Relaxed crystal structures

NaInGeTe4 (I-4), relaxed in r2SCAN+rVV10:
{"group": "I-4", "cell": {"a": 6.879, "c": 10.305}, "sites": [["Na", "2a", 0, 0, 0], ["In", "2c", 0, 0.5, 0.25], ["Ge", "2b", 0, 0, 0.5], ["Te", "8g", 0.2032, 0.2329, 0.6427]]}

Na4Te3 (R-3m), relaxed in r2SCAN+rVV10:
{"group": "R-3m", "cell": {"a": 5.027, "c": 30.761}, "sites": [["Na", "6c", 0, 0, 0.2037], ["Na", "6c", 0, 0, 0.3811], ["Te", "3a", 0, 0, 0], ["Te", "6c", 0, 0, 0.1002]]}

Na6Te5 (R-3m), relaxed in r2SCAN:
{"group": "R-3m", "cell": {"a": 5.049, "c": 49.148}, "sites": [["Na", "6c", 0, 0, 0.1906], ["Na", "6c", 0, 0, 0.4233], ["Na", "6c", 0, 0, 0.6956], ["Te", "3a", 0, 0, 0], ["Te", "6c", 0, 0, 0.0633], ["Te", "6c", 0, 0, 0.1251]]}
